Relaxed structures: CaIr2SiGe

One point defect at a time was put into CaIr2SiGe: Ca vacancy; Si-on-Ge antisite; Ir vacancy. The perfect cell has 25 atoms. Its lattice was held, and the atoms relaxed.

A neutral Ca vacancy in CaIr2SiGe (I4mm), 25-atom cell, relaxed in r2SCAN (VASP):
{"group": "I4", "cell": {"a": 9.227, "c": 10.173}, "sites": [["Ca", "8c", 0.1006, 0.697, 0.5012], ["Ge", "2a", 0, 0, 0.6211], ["Ge", "8c", 0.0978, 0.7058, 0.1221], ["Ir", "4b", 0, 0.5, 0.2553], ["Ir", "8c", 0.1001, 0.2004, 0.2597], ["Ir", "8c", 0.1003, 0.2006, 0.7517], ["Si", "2a", 0, 0, 0.3721], ["Si", "8c", 0.0984, 0.7037, 0.8693]]}

A neutral Ca vacancy in CaIr2SiGe (I4mm), 25-atom cell, relaxed in PBEsol (VASP):
{"group": "I4", "cell": {"a": 9.173, "c": 10.132}, "sites": [["Ca", "8c", 0.1002, 0.6971, 0.5011], ["Ge", "2a", 0, 0, 0.6197], ["Ge", "8c", 0.0975, 0.7061, 0.1208], ["Ir", "4b", 0, 0.5, 0.2553], ["Ir", "8c", 0.1002, 0.2006, 0.2599], ["Ir", "8c", 0.1004, 0.2007, 0.7514], ["Si", "2a", 0, 0, 0.3734], ["Si", "8c", 0.098, 0.7039, 0.8708]]}

A neutral Si-on-Ge antisite in CaIr2SiGe (I4mm), 25-atom cell, relaxed in r2SCAN (VASP):
{"group": "I4", "cell": {"a": 9.227, "c": 10.173}, "sites": [["Ca", "2a", 0, 0, 0.3991], ["Ca", "8c", 0.0997, 0.7009, 0.9012], ["Ge", "8c", 0.0992, 0.7012, 0.5209], ["Ir", "4b", 0, 0.5, 0.155], ["Ir", "8c", 0.0992, 0.1988, 0.1523], ["Ir", "8c", 0.0997, 0.1989, 0.6571], ["Si", "2a", 0, 0, 0.0304], ["Si", "2a", 0, 0, 0.7778], ["Si", "8c", 0.1, 0.7002, 0.2692]]}

A neutral Si-on-Ge antisite in CaIr2SiGe (I4mm), 25-atom cell, relaxed in PBEsol (VASP):
{"group": "I4", "cell": {"a": 9.173, "c": 10.132}, "sites": [["Ca", "2a", 0, 0, 0.3989], ["Ca", "8c", 0.0997, 0.701, 0.9011], ["Ge", "8c", 0.0991, 0.7012, 0.5196], ["Ir", "4b", 0, 0.5, 0.1549], ["Ir", "8c", 0.0993, 0.1989, 0.1523], ["Ir", "8c", 0.0997, 0.1988, 0.6571], ["Si", "2a", 0, 0, 0.0291], ["Si", "2a", 0, 0, 0.7795], ["Si", "8c", 0.1, 0.7003, 0.2706]]}

A neutral Ir vacancy in CaIr2SiGe (I4mm), 25-atom cell, relaxed in r2SCAN (VASP):
24
Lattice="-2.0633 6.1899 -5.0866 6.1899 2.0633 -5.0866 2.0633 -6.1899 -5.0866" pbc="T T T"
Ir 6.204 -0.026 -12.765
Ir 4.173 2.039 -12.786
Ca 4.122 4.137 -10.201
Ca 4.11 0.011 -10.146
Si 2.041 2.085 -8.883
Si 2.085 6.168 -8.883
Si 2.146 -2.071 -8.704
Si 6.107 -2.056 -8.704
Ir 2.017 0.024 -7.699
Ir 6.234 0.03 -7.677
Ir 4.099 2.039 -7.683
Ir -0.014 2.089 -7.678
Ir 2.063 4.127 -7.684
Ge 4.134 -3.979 -6.512
Ge 4.12 -0.148 -6.512
Ge 0 0 -6.305
Ge 0.031 4.149 -6.285
Ge 4.095 4.104 -6.285
Ca 2.068 -2.074 -5.114
Ca 2.079 2.052 -5.059
Si 0 0 -3.767
Ir 2.091 0.024 -2.597
Ir -0.044 2.033 -2.591
Ca 0 0 -0.025

A neutral Ir vacancy in CaIr2SiGe (I4mm), 25-atom cell, relaxed in PBEsol (VASP):
24
Lattice="-2.0513 6.1538 -5.0661 6.1538 2.0513 -5.0661 2.0513 -6.1538 -5.0661" pbc="T T T"
Ir 6.172 -0.027 -12.72
Ir 4.153 2.018 -12.739
Ca 4.086 0.018 -10.111
Ca 4.108 4.113 -10.149
Si 2.028 2.078 -8.876
Si 2.074 6.127 -8.876
Si 2.164 -2.059 -8.669
Si 6.041 -2.043 -8.669
Ir 2 0.033 -7.673
Ir -0.018 2.078 -7.654
Ir 2.051 4.103 -7.655
Ir 6.203 0.034 -7.637
Ir 4.072 2.024 -7.649
Ge 4.112 -3.925 -6.483
Ge 4.093 -0.177 -6.483
Ge 0 0 -6.269
Ge 0.038 4.125 -6.238
Ge 4.065 4.08 -6.238
Ca 2.045 -2.062 -5.083
Ca 2.068 2.033 -5.045
Si 0 0 -3.761
Ir 2.082 0.027 -2.583
Ir -0.05 2.017 -2.571
Ca 0 0 -0.025
